Relaxed structures from a DFT study of interstitial F in amorphous In-Ga-Zn oxide (In:Ga:Zn = 1:4:1)

They can include metastable forms and reference structures, such as a clean host or a free molecule. Learned potentials proposed many of the starting structures, and made any amorphous part.

A periodic cell (FGa48In12O102Zn12, charge -1), relaxed in r2SCAN:
175
Lattice="12.9088 0 0 0 12.9088 0 0 0 12.9088" pbc="T T T"
O 8.186 1.329 0.204
In 1.334 0.1 0.279
O 10.647 9.424 0.363
Ga 7.325 4.116 0.586
O 6.77 5.937 0.608
O 5.076 10.882 0.637
O 12.567 1.265 0.708
O 0.19 3.687 0.917
Zn 11.009 0.15 1.036
Ga 0.766 5.425 1.069
Ga 6.411 9.593 1.116
O 12.82 11.501 1.13
O 10.235 2.124 1.236
Ga 8.8 6.651 1.238
O 7.874 10.784 1.204
Ga 4.646 12.592 1.181
O 4.178 6.826 1.338
In 11.873 8.025 1.488
O 2.843 12.363 1.473
O 3.969 2.995 1.571
O 8.861 4.831 1.661
O 7.041 2.849 1.938
O 2.469 9.681 1.873
Ga 11.869 2.724 1.985
O 7.615 7.907 1.976
Ga 8.613 1.779 2.127
Ga 5.917 7 2.114
O 0.531 6.848 2.189
O 10.211 7.164 2.354
Ga 0.893 10.561 2.434
O 5.396 8.863 2.544
O 9.355 12.889 2.733
O 4.888 0.425 2.838
O 1.812 4.759 2.825
Ga 2.669 3.157 2.865
Zn 3.427 5.906 2.918
Ga 8.436 11.199 2.964
O 11.461 4.187 3.087
O 12.758 9.197 3.088
In 5.476 2.471 3.178
Ga 3.659 9.132 3.161
Ga 9.631 4.414 3.314
O 11.95 1.411 3.441
O 1.878 1.595 3.373
O 5.386 5.95 3.53
Zn 2.95 12.841 3.518
O 9.076 2.656 3.75
O 2.839 7.562 3.8
O 9.469 9.985 3.801
O 1.453 11.583 3.849
Ga 0.857 7.797 3.87
In 9.027 7.897 3.928
O 6.881 11.187 3.903
Ga 10.663 0.27 4.134
Zn 0.111 4.807 4.124
O 3.985 3.516 4.191
O 8.957 5.698 4.461
O 11.549 11.62 4.457
Zn 5.766 12.577 4.472
Ga 0.49 1.641 4.583
O 4.209 10.178 4.579
Zn 6.193 9.513 4.677
O 6.474 1.469 4.774
O 12.769 6.539 4.849
O 7.166 7.808 4.838
Ga 5.918 6.524 5.231
O 0.533 3.301 5.32
Ga 10.655 10.186 5.385
Ga 0.373 11.456 5.362
O 10.426 8.326 5.495
O 1.43 8.637 5.492
O 4.023 12.778 5.46
O 9.921 0.718 5.732
In 8.245 1.941 5.654
O 0.455 0.387 5.934
Ga 3.879 4.338 5.882
Ga 2.933 7.542 5.863
O 4.767 7.778 5.987
O 2.643 5.699 6.124
Ga 11.633 7.136 6.132
Ga 3.513 11.06 6.061
O 5.59 4.955 6.219
Ga 8.868 5.451 6.279
O 12.329 10.238 6.447
O 8.222 3.749 6.551
F 6.92 9.794 6.583
Zn 4.323 1.348 6.71
O 9.556 10.993 6.694
O 1.788 11.095 6.659
O 3.087 2.948 6.797
O 10.584 5.753 6.771
Ga 1.315 3.426 7.004
Ga 0.964 9.414 7.251
Ga 10.005 12.65 7.407
O 7.604 6.096 7.504
O 4.364 10.361 7.548
O 5.799 2.448 7.561
Zn 5.447 8.65 7.623
Ga 6.692 4.155 7.664
O 2.382 8.103 7.689
Ga 0.471 0.324 7.792
O 0.313 4.738 7.779
O 12.425 7.678 7.771
O 8.632 0.999 7.973
O 0.83 2.104 8.238
Zn 11.322 4.758 8.2
In 1.421 6.371 8.233
In 8.391 10.108 8.195
O 11.632 12.898 8.281
O 4.381 0.345 8.525
O 10.957 2.938 8.626
O 9.42 8.187 8.658
Ga 4.976 11.544 8.83
O 6.826 11.571 8.752
Ga 9.26 2.398 9.039
Ga 7.875 7.16 8.981
O 6.939 8.776 9.039
O 4.649 7.507 9.064
Ga 11.09 7.57 9.088
Ga 5.226 1.896 9.226
O 8.099 3.756 9.169
O 1.346 9.794 9.223
O 1.539 12.719 9.216
O 5.72 4.501 9.296
O 2.809 5.155 9.274
O 9.418 11.769 9.289
Ga 12.497 2.591 9.546
Ga 4.464 5.785 9.614
Ga 7.863 12.829 9.619
O 10.843 5.85 9.732
In 3.194 8.865 9.656
Zn 2.308 1.306 10.17
O 6.718 1.368 10.216
Ga 1.109 11.265 10.241
O 1.061 6.964 10.278
O 4.606 10.424 10.293
O 3.872 2.398 10.356
In 10.993 12.696 10.41
O 9.457 1.357 10.609
Ga 7.118 4.272 10.634
O 7.4 6.247 10.555
O 0.458 3.706 10.714
O 11.37 8.382 10.73
Zn 6.437 9.742 10.745
O 12.478 1.239 10.81
Zn 1.666 5.125 10.839
O 12.327 11.193 10.966
O 8.533 9.725 11.353
O 4.707 6.095 11.476
O 7.404 12.132 11.461
Ga 0.044 7.698 11.553
In 10.617 5.289 11.722
O 3.054 8.438 11.793
Ga 9.854 8.579 11.813
O 2.075 11.559 11.793
O 11.113 3.313 11.924
Ga 6.342 6.857 11.945
Ga 6.769 0.899 12.028
O 8.579 4.028 11.99
O 6.096 3.518 12.104
O 1.982 1.823 12.153
Ga 9.548 2.376 12.239
Ga 0.046 2.613 12.214
In 4.064 2.687 12.425
O 9.398 6.898 12.409
O 6.188 8.624 12.408
Ga 8.661 11.218 12.453
O 10.326 12.023 12.496
Ga 3.424 6.822 12.609
Ga 12.053 10.485 12.639
O 2.133 5.517 12.701
O 12.254 6.337 12.719
O 5.104 0.831 12.751
O 0.328 9.007 12.804
In 3.203 10.186 12.857

A periodic cell (FGa48In12O102Zn12, charge -1), relaxed in HSE06:
175
Lattice="12.9088 0 0 0 12.9088 0 0 0 12.9088" pbc="T T T"
O 8.193 1.343 0.203
In 1.341 0.093 0.27
O 10.664 9.418 0.367
Ga 7.326 4.12 0.578
O 6.763 5.934 0.608
O 5.065 10.877 0.63
O 12.588 1.26 0.716
O 0.188 3.681 0.921
Zn 11.022 0.156 1.011
Ga 0.751 5.422 1.069
Ga 6.409 9.589 1.108
O 12.841 11.49 1.112
O 10.249 2.108 1.23
Ga 8.791 6.66 1.246
O 7.873 10.778 1.209
Ga 4.645 12.584 1.181
O 4.177 6.838 1.321
In 11.866 8.02 1.505
O 2.844 12.384 1.468
O 3.967 2.976 1.557
O 8.859 4.845 1.661
O 7.051 2.855 1.932
O 2.479 9.703 1.869
Ga 11.869 2.72 1.991
O 7.599 7.907 1.964
Ga 8.623 1.784 2.116
Ga 5.909 7.004 2.106
O 0.493 6.82 2.21
O 10.191 7.19 2.362
Ga 0.899 10.562 2.429
O 5.39 8.866 2.53
O 9.342 12.895 2.75
O 4.889 0.421 2.831
O 1.824 4.752 2.816
Ga 2.682 3.155 2.862
Zn 3.415 5.926 2.9
Ga 8.435 11.2 2.969
In 5.482 2.458 3.15
O 11.462 4.187 3.082
O 12.775 9.191 3.075
Ga 3.659 9.131 3.155
Ga 9.639 4.434 3.303
O 1.879 1.612 3.397
O 11.947 1.416 3.454
O 5.371 5.961 3.518
Zn 2.943 12.855 3.512
O 9.091 2.675 3.727
O 2.823 7.574 3.784
O 9.461 9.989 3.817
O 1.443 11.589 3.842
Ga 0.851 7.793 3.878
In 9.028 7.903 3.946
O 6.885 11.193 3.905
Ga 10.658 0.272 4.139
Zn 0.111 4.816 4.123
O 4.009 3.498 4.175
O 8.971 5.697 4.471
O 11.542 11.628 4.477
Zn 5.778 12.594 4.469
Ga 0.485 1.65 4.595
O 4.212 10.174 4.567
O 6.506 1.48 4.731
Zn 6.198 9.516 4.665
O 7.159 7.798 4.816
O 12.76 6.545 4.861
Ga 5.905 6.521 5.215
O 0.512 3.306 5.33
Ga 10.658 10.19 5.398
Ga 0.378 11.463 5.361
O 10.433 8.331 5.495
O 1.439 8.62 5.496
O 4.036 12.78 5.46
In 8.261 1.974 5.596
O 9.896 0.723 5.729
O 0.457 0.389 5.941
Ga 3.887 4.326 5.861
Ga 2.929 7.52 5.867
O 4.76 7.766 5.983
Ga 3.53 11.061 6.045
O 2.657 5.683 6.086
Ga 11.624 7.133 6.145
O 5.595 4.951 6.204
Ga 8.867 5.438 6.285
O 12.349 10.236 6.441
O 8.214 3.738 6.554
F 6.949 9.777 6.577
O 1.808 11.086 6.632
Zn 4.288 1.345 6.732
O 9.572 10.991 6.716
O 3.069 2.952 6.776
O 10.576 5.752 6.779
Ga 1.307 3.447 7.003
Ga 0.991 9.425 7.234
Ga 9.994 12.658 7.408
O 7.613 6.086 7.509
O 4.387 10.367 7.524
O 5.772 2.455 7.576
Zn 5.449 8.648 7.612
Ga 6.678 4.148 7.664
O 2.372 8.091 7.692
Ga 0.445 0.355 7.797
O 0.32 4.764 7.78
O 12.405 7.671 7.783
O 8.639 0.979 8.009
O 0.8 2.127 8.233
Zn 11.33 4.768 8.21
In 8.403 10.1 8.202
O 11.615 0.005 8.284
In 1.396 6.395 8.268
O 4.393 0.328 8.527
O 10.943 2.957 8.657
O 9.417 8.184 8.664
Ga 4.999 11.534 8.812
O 6.845 11.557 8.754
Ga 7.875 7.154 8.979
O 6.948 8.769 9.031
Ga 9.252 2.39 9.053
O 4.637 7.525 9.06
Ga 11.082 7.57 9.101
Ga 5.238 1.865 9.233
O 8.072 3.728 9.174
O 1.382 9.816 9.208
O 1.515 12.741 9.215
O 5.722 4.541 9.287
O 2.8 5.188 9.286
O 9.427 11.746 9.309
Ga 12.479 2.582 9.562
Ga 4.457 5.805 9.611
Ga 7.879 12.813 9.62
O 10.838 5.854 9.749
In 3.209 8.886 9.655
Zn 2.3 1.317 10.187
O 6.723 1.338 10.222
Ga 1.114 11.274 10.232
O 1.017 6.951 10.29
O 4.618 10.424 10.268
O 3.893 2.377 10.367
In 10.991 12.68 10.412
O 9.47 1.355 10.621
Ga 7.107 4.285 10.629
O 7.402 6.253 10.562
O 0.477 3.672 10.721
O 11.361 8.38 10.741
Zn 6.438 9.725 10.736
O 12.457 1.232 10.821
Zn 1.648 5.122 10.845
O 12.338 11.188 10.965
O 8.537 9.709 11.376
O 4.7 6.118 11.469
O 7.429 12.122 11.467
Ga 0.017 7.677 11.572
In 10.601 5.289 11.727
O 3.058 8.454 11.783
Ga 9.857 8.572 11.83
O 2.078 11.552 11.79
O 11.114 3.325 11.934
Ga 6.793 0.874 12.03
O 8.579 4.029 11.989
Ga 6.339 6.854 11.95
O 6.092 3.539 12.097
O 1.992 1.807 12.156
Ga 9.552 2.383 12.232
Ga 0.044 2.606 12.225
In 4.091 2.655 12.425
O 9.399 6.895 12.424
O 6.189 8.62 12.405
Ga 8.673 11.202 12.461
O 10.331 12.011 12.496
Ga 3.417 6.837 12.598
Ga 12.072 10.467 12.634
O 2.108 5.557 12.701
O 12.228 6.327 12.732
O 5.136 0.823 12.766
O 0.322 8.981 12.814
In 3.199 10.185 12.857
